Relaxed structures: P2/c ScNbO4(110) on P-4m2 InGaAs2(100) [zincblende (110)]

2 cells of ScNbO4(110) on 3 of InGaAs2(100), with [1-10] along [011]; the film is strained by +0.4% and −3.5% in the plane and +1.8% along its normal. The learned potential PET-MAD placed the film on the substrate, for up to three pairs of terminations. DFT then relaxed up to 6 Å on each side of the interface, with the rest of the substrate held and the rest of the film rigid, and the same atoms of each slab alone.

The interface (36 As, 18 Ga, 18 In, 20 Nb, 80 O and 20 Sc atoms), relaxed in r2SCAN+rVV10:
192
Lattice="4.1287 5.929 0 -8.2574 5.929 0 0 0 57.6" pbc="T T F"
As -0.004 1.472 6.997
As -4.133 7.401 6.997
As -0.004 7.401 6.997
Ga -2.068 2.571 7.765
Ga -6.197 8.5 7.765
Ga -2.068 8.5 7.765
In 0.001 0.029 9.232
In -4.128 5.958 9.232
In 0.001 5.958 9.232
As -2.065 4.346 9.426
As 2.063 4.346 9.426
As -2.065 10.274 9.426
As 0.002 1.565 11.402
As -4.127 7.494 11.402
As 0.002 7.494 11.402
Ga -2.063 2.944 11.468
Ga -6.191 8.873 11.468
Ga -2.063 8.873 11.468
In 0 0 13.503
As -2.064 4.327 13.503
As 2.064 4.327 13.503
In -4.129 5.929 13.503
In 0 5.929 13.503
As -2.064 10.256 13.503
As 0 1.602 15.568
Ga -2.064 2.965 15.568
Ga 2.064 2.965 15.568
As -4.129 7.531 15.568
As 0 7.531 15.568
Ga -2.064 8.893 15.568
In 0 0 17.632
As -2.064 4.327 17.632
As 2.064 4.327 17.632
In -4.129 5.929 17.632
In 0 5.929 17.632
As -2.064 10.256 17.632
As 0 1.602 19.696
Ga -2.064 2.965 19.696
Ga 2.064 2.965 19.696
As -4.129 7.531 19.696
As 0 7.531 19.696
Ga -2.064 8.893 19.696
In 0 0 21.761
As -2.064 4.327 21.761
As 2.064 4.327 21.761
In -4.129 5.929 21.761
In 0 5.929 21.761
As -2.064 10.256 21.761
As 0 1.602 23.825
Ga -2.064 2.965 23.825
Ga 2.064 2.965 23.825
As -4.129 7.531 23.825
As 0 7.531 23.825
Ga -2.064 8.893 23.825
In 0.009 0.022 25.912
As -2.087 4.323 25.86
As 2.081 4.326 25.912
In -0.002 5.904 25.883
In -4.146 5.953 25.9
As -2.07 10.258 25.856
Ga -2.094 2.876 27.846
As -0.041 7.504 27.948
Ga -2.053 8.951 27.934
As 0.041 1.655 27.978
Ga 2.086 3.047 28.049
As -4.128 7.573 27.993
In -4.193 5.545 29.598
In -0.08 5.721 29.844
In -4.069 11.695 29.822
As -2.059 4.101 29.913
As -2.103 10.014 30.104
As 2.077 4.315 30.16
O -0.927 6.243 31.852
O 0.024 0.084 32.049
O -3.936 3.388 32.322
O -5.44 8.355 32.52
Sc -2.3 4.536 32.633
Nb -4.696 10.048 32.726
Nb -0.19 7.621 32.912
Sc -7.151 7.361 33.062
O 0.27 3.309 33.221
O -2.974 9.694 33.172
O -3.367 6.072 33.305
O 1.485 7.03 33.268
O 2.83 4.629 34.376
O -1.961 3.783 34.515
O -6.028 6.45 34.506
O -1.198 7.731 34.488
Nb -4.127 6.452 34.918
O -0.193 1.389 35.023
Nb -0.079 3.608 35.008
Sc -2.178 9.495 35.007
Sc 2.084 6.445 35.071
O 0.228 5.439 35.242
O -4.484 4.417 35.321
O -3.902 8.296 35.304
O 1.434 2.876 36.1
O -2.668 5.87 36.158
O 0.946 7.858 36.183
O -3.29 10.818 36.198
Nb -3.005 3.786 36.431
Nb -7.08 6.728 36.448
Sc -0.879 6.772 36.424
Sc -5.012 9.63 36.428
O -1.09 3.617 36.893
O -5.254 6.634 36.933
O 2.446 5.589 37.012
O -1.701 8.594 37.014
O 0.487 1.2 38.148
O -3.642 4.165 38.148
O -0.124 6.113 38.24
O -4.253 9.078 38.24
Sc -0.353 3.047 38.73
Sc -4.482 6.011 38.73
Nb 1.748 5.99 38.709
Nb -2.381 8.955 38.709
O -2.107 1.907 38.989
O 1.451 3.918 39.007
O -6.236 4.872 38.989
O -2.678 6.883 39.007
O -1.468 4.399 39.896
O 3.231 5.35 39.881
O -5.596 7.364 39.896
O -0.898 8.315 39.881
Sc -3.224 3.259 40.157
Sc -7.353 6.224 40.157
Nb -1.198 6.245 40.181
Nb -5.327 9.209 40.181
O 0.675 6.123 40.648
O -3.454 9.088 40.648
O 0.065 2.14 40.743
O -4.063 5.105 40.743
O 2.262 3.652 41.885
O -1.867 6.616 41.885
O -2.478 2.636 41.977
O -6.606 5.6 41.977
Nb -0.606 2.513 42.447
Nb -4.735 5.477 42.447
Sc 1.422 5.498 42.468
Sc -2.707 8.463 42.468
O -0.332 4.359 42.727
O 3.226 6.37 42.744
O -4.461 7.323 42.727
O -0.903 9.334 42.744
O 0.877 1.873 43.618
O -3.252 4.837 43.618
O 0.307 6.85 43.634
O -3.821 9.815 43.634
Nb -3.552 2.767 43.918
Nb -7.68 5.732 43.918
Sc -1.449 5.711 43.895
Sc -5.578 8.675 43.895
O -1.679 2.645 44.385
O -5.807 5.61 44.385
O 1.84 4.592 44.481
O -2.288 7.556 44.481
O -0.116 0.213 45.604
O -4.245 3.178 45.604
O -0.689 5.09 45.716
O -4.818 8.054 45.716
Sc -0.949 2.047 46.214
Sc -5.078 5.012 46.214
Nb 1.183 4.971 46.183
Nb -2.946 7.936 46.183
O 0.863 2.888 46.503
O -3.266 5.852 46.503
O 1.397 6.819 46.458
O -2.732 9.784 46.458
O -2.052 3.407 47.349
O 2.681 4.327 47.321
O -6.181 6.371 47.349
O -1.448 7.292 47.321
Nb -1.732 5.242 47.642
Nb -5.861 8.206 47.642
Sc 0.293 8.265 47.574
Sc -3.836 11.23 47.574
O -0.688 1.097 48.197
O -4.817 4.062 48.197
O 0.141 5.005 48.184
O -3.988 7.97 48.184
O -2.282 5.612 49.35
O -6.41 8.576 49.35
O 0.9 7.938 49.454
O -3.229 10.902 49.454
Nb -1.574 1.374 49.837
Nb -5.702 4.339 49.837
Sc 0.756 4.177 49.924
Sc -3.373 7.142 49.924
O -0.623 2.797 50.615
O 2.044 5.637 50.569
O -4.752 5.761 50.615
O -2.085 8.601 50.569

The strained slab of P2/c ScNbO4(110) alone (20 Nb, 80 O and 20 Sc atoms), relaxed in r2SCAN+rVV10:
120
Lattice="4.1287 5.929 0 -8.2574 5.929 0 0 0 32" pbc="T T F"
O -3.853 3.118 6.736
O -1.186 5.956 6.682
O -7.98 6.083 6.736
O -5.314 8.921 6.682
Sc -2.552 4.569 7.368
Sc -6.679 7.534 7.368
Nb -0.246 7.385 7.461
Nb -4.374 10.35 7.461
O 1.403 6.753 7.87
O -2.725 9.718 7.871
O 0.474 3.116 7.974
O -3.656 6.081 7.974
O -1.952 3.76 9.132
O 3.009 4.688 9.106
O -6.081 6.725 9.133
O -1.12 7.652 9.106
Nb -0.074 3.5 9.684
Sc 2.023 6.405 9.741
Nb -4.203 6.465 9.684
Sc -2.105 9.37 9.741
O -0.369 1.454 10.003
O -4.498 4.418 10.003
O 0.246 5.339 9.971
O -3.882 8.303 9.972
O 1.459 2.9 10.819
O -2.67 5.864 10.819
O 0.928 7.853 10.857
O -3.201 10.818 10.857
Nb -2.996 3.775 11.122
Nb -7.125 6.739 11.122
Sc -0.856 6.696 11.098
Sc -4.985 9.66 11.098
O -1.119 3.65 11.596
O -5.248 6.615 11.596
O 2.439 5.564 11.708
O -1.689 8.529 11.708
O 0.484 1.186 12.834
O -3.645 4.15 12.834
O -0.127 6.099 12.926
O -4.255 9.063 12.926
Sc -0.356 3.032 13.417
Sc -4.484 5.997 13.417
Nb 1.745 5.976 13.396
Nb -2.384 8.94 13.396
O -2.11 1.893 13.676
O 1.448 3.904 13.693
O -6.239 4.857 13.676
O -2.681 6.869 13.693
O -1.47 4.384 14.582
O 3.228 5.336 14.567
O -5.599 7.349 14.582
O -0.901 8.3 14.567
Sc -3.227 3.245 14.844
Sc -7.355 6.209 14.844
Nb -1.201 6.23 14.867
Nb -5.329 9.195 14.867
O 0.672 6.109 15.334
O -3.456 9.073 15.334
O 0.063 2.126 15.43
O -4.066 5.09 15.43
O 2.259 3.637 16.571
O -1.87 6.602 16.571
O -2.48 2.621 16.663
O -6.609 5.585 16.663
Nb -0.609 2.498 17.133
Nb -4.737 5.463 17.133
Sc 1.419 5.484 17.154
Sc -2.709 8.448 17.154
O -0.335 4.344 17.413
O 3.223 6.355 17.43
O -4.464 7.309 17.413
O -0.906 9.32 17.43
O 0.874 1.858 18.305
O -3.254 4.823 18.305
O 0.305 6.836 18.32
O -3.824 9.8 18.32
Nb -3.554 2.753 18.605
Nb -7.683 5.717 18.605
Sc -1.452 5.696 18.581
Sc -5.58 8.661 18.581
O -1.681 2.631 19.072
O -5.81 5.595 19.072
O 1.838 4.577 19.167
O -2.291 7.542 19.167
O -0.119 0.199 20.291
O -4.247 3.163 20.291
O -0.691 5.075 20.402
O -4.82 8.039 20.402
Sc -0.952 2.033 20.901
Sc -5.081 4.997 20.901
Nb 1.18 4.957 20.869
Nb -2.949 7.921 20.869
O 1.394 6.805 21.144
O -2.734 9.769 21.144
O 0.86 2.873 21.189
O -3.268 5.838 21.189
O -2.055 3.392 22.035
O 2.678 4.312 22.007
O -6.183 6.357 22.035
O -1.45 7.277 22.007
Nb -1.734 5.227 22.328
Nb -5.863 8.192 22.328
Sc 0.29 8.251 22.26
Sc -3.838 11.215 22.26
O -0.691 1.082 22.883
O -4.819 4.047 22.883
O 0.138 4.991 22.87
O -3.99 7.955 22.87
O -2.284 5.597 24.036
O -6.413 8.562 24.036
O 0.897 7.923 24.14
O -3.232 10.888 24.14
Nb -1.576 1.36 24.523
Nb -5.705 4.324 24.523
Sc 0.754 4.163 24.61
Sc -3.375 7.127 24.61
O -0.626 2.782 25.301
O 2.041 5.622 25.255
O -4.755 5.747 25.301
O -2.088 8.586 25.255

The interface (36 As, 18 Ga, 18 In, 20 Nb, 80 O and 20 Sc atoms), relaxed in r2SCAN+rVV10:
192
Lattice="4.1287 5.929 0 -8.2574 5.929 0 0 0 57.6" pbc="T T F"
As -2.07 4.101 7.102
As 2.058 4.101 7.102
As -2.07 10.031 7.102
In -4.135 5.509 7.74
In -0.006 5.509 7.74
In -4.135 11.438 7.74
As 0 1.605 9.349
Ga -2.063 2.978 9.302
Ga 2.066 2.978 9.302
As -4.128 7.534 9.349
As 0 7.534 9.349
Ga -2.063 8.907 9.302
As -2.064 4.307 11.418
As 2.065 4.307 11.418
In -4.128 5.923 11.441
In 0.001 5.923 11.441
As -2.064 10.236 11.418
In -4.128 11.852 11.441
As 0 1.602 13.49
Ga -2.064 2.965 13.49
Ga 2.064 2.965 13.49
As -4.129 7.531 13.49
As 0 7.531 13.49
Ga -2.064 8.893 13.49
In 0 0 15.554
As -2.064 4.327 15.554
As 2.064 4.327 15.554
In -4.129 5.929 15.554
In 0 5.929 15.554
As -2.064 10.256 15.554
As 0 1.602 17.619
Ga -2.064 2.965 17.619
Ga 2.064 2.965 17.619
As -4.129 7.531 17.619
As 0 7.531 17.619
Ga -2.064 8.893 17.619
In 0 0 19.683
As -2.064 4.327 19.683
As 2.064 4.327 19.683
In -4.129 5.929 19.683
In 0 5.929 19.683
As -2.064 10.256 19.683
As 0 1.602 21.747
Ga -2.064 2.965 21.747
Ga 2.064 2.965 21.747
As -4.129 7.531 21.747
As 0 7.531 21.747
Ga -2.064 8.893 21.747
In 0 0 23.812
As -2.064 4.327 23.812
As 2.064 4.327 23.812
In -4.129 5.929 23.812
In 0 5.929 23.812
As -2.064 10.256 23.812
Ga -2.077 8.901 25.845
As 0.018 1.584 25.931
Ga -2.066 2.925 25.856
As -4.123 7.521 25.867
As -0.019 7.511 25.877
Ga -6.171 8.896 25.882
In 0.003 5.77 27.831
As -2.109 4.287 27.903
As 2.154 4.35 27.945
As -2.059 10.337 27.871
In -4.09 5.984 27.984
In 0.012 0.101 28.117
Ga -2.113 8.491 29.429
Ga -2.216 2.818 29.876
As -0.027 7.297 29.91
Ga -6.107 8.774 29.899
As -0.004 1.695 30.209
As -4.087 7.36 30.192
O -2.881 3.505 31.603
O 2.096 3.256 31.844
O -1.886 6.564 32.269
O -7.52 5.557 32.447
Nb -6.85 7.264 32.639
Sc -0.256 7.684 32.561
Nb -2.241 4.847 32.78
Sc 3.142 4.562 32.946
O 2.327 6.454 33.119
O -5.104 6.969 33.072
O -0.571 4.271 33.167
O -1.27 9.257 33.208
O 0.701 1.862 34.289
O -3.274 4.944 34.346
O 0.104 6.919 34.425
O -3.976 9.593 34.391
Nb -2.078 9.608 34.806
O 1.864 4.53 34.909
Sc -4.256 6.718 34.867
Nb 1.989 6.762 34.907
Sc -0.003 3.688 34.984
O -1.859 2.67 35.131
O -5.98 5.52 35.192
O -2.426 7.567 35.2
O 3.487 6.021 36.001
O -1.143 5.085 36.085
O -5.366 8.035 36.08
O -0.62 9.024 36.053
Sc -2.964 4.003 36.313
Sc -7.086 6.855 36.321
Nb -0.952 6.944 36.323
Nb -5.029 9.871 36.34
O 0.965 6.767 36.788
O -3.203 9.781 36.821
O 0.373 2.814 36.906
O -3.786 5.821 36.9
O 2.537 4.352 38.038
O -1.592 7.316 38.038
O -2.203 3.336 38.131
O -6.331 6.3 38.131
Nb -0.331 3.213 38.6
Nb -4.46 6.178 38.6
Sc 1.697 6.199 38.621
Sc -2.432 9.163 38.621
O -0.628 1.141 38.898
O -4.757 4.106 38.898
O -0.057 5.059 38.88
O -4.186 8.023 38.88
O 1.152 2.573 39.772
O -2.977 5.538 39.772
O 0.583 7.551 39.787
O -3.546 10.515 39.787
Sc -1.174 6.411 40.048
Sc -5.303 9.376 40.048
Nb -3.276 3.467 40.072
Nb -7.405 6.432 40.072
O -1.403 3.346 40.539
O -5.532 6.31 40.539
O 2.116 5.292 40.635
O -2.013 8.257 40.635
O 0.183 0.874 41.776
O -3.945 3.839 41.776
O -0.427 5.787 41.868
O -4.556 8.752 41.868
Nb 1.444 5.664 42.338
Nb -2.684 8.629 42.338
Sc -0.656 2.721 42.359
Sc -4.785 5.685 42.359
O 1.147 3.592 42.635
O -2.982 6.557 42.635
O 1.718 7.51 42.618
O -2.411 10.475 42.618
O -1.771 4.073 43.525
O 2.927 5.024 43.51
O -5.9 7.037 43.525
O -1.202 7.989 43.51
Sc -3.527 2.933 43.786
Sc -7.656 5.898 43.786
Nb -1.501 5.919 43.81
Nb -5.63 8.883 43.81
O 0.372 5.797 44.276
O -3.757 8.761 44.276
O -0.238 1.814 44.372
O -4.367 4.779 44.372
O 1.934 3.365 45.495
O -2.195 6.329 45.495
O -2.767 2.312 45.607
O -6.896 5.277 45.607
Nb -0.896 2.194 46.074
Nb -5.024 5.158 46.074
Sc 1.101 5.199 46.105
Sc -3.028 8.163 46.105
O -0.682 4.042 46.349
O -4.81 7.006 46.349
O 2.913 6.039 46.394
O -1.216 9.004 46.394
O 0.602 1.55 47.212
O -3.526 4.514 47.212
O -0.002 6.558 47.24
O -4.13 9.523 47.24
Sc -1.786 5.488 47.465
Nb 0.318 8.393 47.533
Sc -5.914 8.452 47.465
Nb -3.81 11.358 47.533
O -1.938 2.228 48.075
O 1.362 4.248 48.088
O -6.066 5.192 48.075
O -2.767 7.213 48.088
O 3.897 5.799 49.241
O -0.231 8.763 49.241
O -1.179 5.161 49.345
O -5.308 8.125 49.345
Nb 0.476 4.526 49.728
Nb -3.652 7.49 49.728
Sc -1.322 1.4 49.815
Sc -5.451 4.364 49.815
O -0.035 2.859 50.46
O -4.163 5.824 50.46
O 1.427 5.948 50.506
O -2.702 8.913 50.506
